Relaxed surfaces of SnO2 (P42/mnm)

Miller indices refer to the conventional cell with roughly a = 4.7 Å, c = 3.2 Å. A slab's termination, or an adsorbate's site, needn't be the most stable one. Unless it was free, the lattice is the bulk crystal's, which may come from another functional.

A (110) slab (20 O and 10 Sn atoms), relaxed in r2SCAN+rVV10:
30
Lattice="3.1985 0 0 0 6.7104 0 0 0 30.3076" pbc="T T F"
O 0 0 7.086
Sn 1.599 0 8.252
O 1.599 2.11 8.291
O 1.599 4.601 8.291
Sn 0 3.355 8.546
O 0 0 9.706
O 0 3.355 10.531
Sn 0 0 11.743
O 1.599 1.317 11.798
O 1.599 5.393 11.798
Sn 1.599 3.355 11.855
O 0 3.355 13.12
O 0 0 13.833
Sn 1.599 0 15.154
O 1.599 2.056 15.154
Sn 0 3.355 15.154
O 1.599 4.654 15.154
O 0 0 16.474
O 0 3.355 17.188
O 1.599 1.317 18.509
Sn 1.599 3.355 18.452
O 1.599 5.393 18.509
Sn 0 0 18.565
O 0 3.355 19.776
O 0 0 20.602
Sn 0 3.355 21.761
O 1.599 2.11 22.017
O 1.599 4.601 22.017
Sn 1.599 0 22.055
O 0 0 23.222

A (100) slab (12 O and 6 Sn atoms), relaxed in r2SCAN+rVV10:
18
Lattice="3.1985 0 0 0 4.7449 0 0 0 27.9857" pbc="T T F"
O 1.599 4.033 7.001
Sn 0 4.644 8.03
O 1.599 1.01 8.886
O 0 3.308 9.548
Sn 1.599 2.334 10.432
O 0 1.399 11.339
O 1.599 3.773 11.896
Sn 0 4.705 12.806
O 1.599 0.89 13.719
O 0 3.262 14.266
Sn 1.599 2.333 15.18
O 0 1.401 16.09
O 1.599 3.771 16.646
Sn 0 4.707 17.554
O 1.599 0.936 18.438
O 0 3.383 19.1
Sn 1.599 2.272 19.956
O 0 1.661 20.985

A (110) slab (28 O and 14 Sn atoms), relaxed in r2SCAN+rVV10 with the first 8 atoms held:
42
Lattice="3.1985 0 0 0 6.7104 0 0 0 37.018" pbc="T T F"
O 0 0 16.457
O 0 3.355 17.206
Sn 0 0 18.509
O 1.599 1.303 18.509
Sn 1.599 3.355 18.509
O 1.599 5.407 18.509
O 0 3.355 19.812
O 0 0 20.561
O 0 0 7.079
Sn 1.599 0 8.245
O 1.599 2.11 8.297
O 1.599 4.601 8.297
Sn 0 3.355 8.558
O 0 0 9.698
O 0 3.355 10.543
Sn 0 0 11.732
O 1.599 1.317 11.797
O 1.599 5.394 11.797
Sn 1.599 3.355 11.87
O 0 3.355 13.135
O 0 0 13.821
Sn 1.599 0 15.131
O 1.599 2.053 15.156
Sn 0 3.355 15.177
O 1.599 4.657 15.156
Sn 0 3.355 21.841
Sn 1.599 0 21.886
O 1.599 2.053 21.862
O 1.599 4.657 21.862
O 0 0 23.197
O 0 3.355 23.883
Sn 1.599 3.355 25.148
O 1.599 1.317 25.221
O 1.599 5.394 25.221
Sn 0 0 25.286
O 0 3.355 26.475
O 0 0 27.32
Sn 0 3.355 28.46
O 1.599 2.11 28.721
O 1.599 4.601 28.721
Sn 1.599 0 28.773
O 0 0 29.939
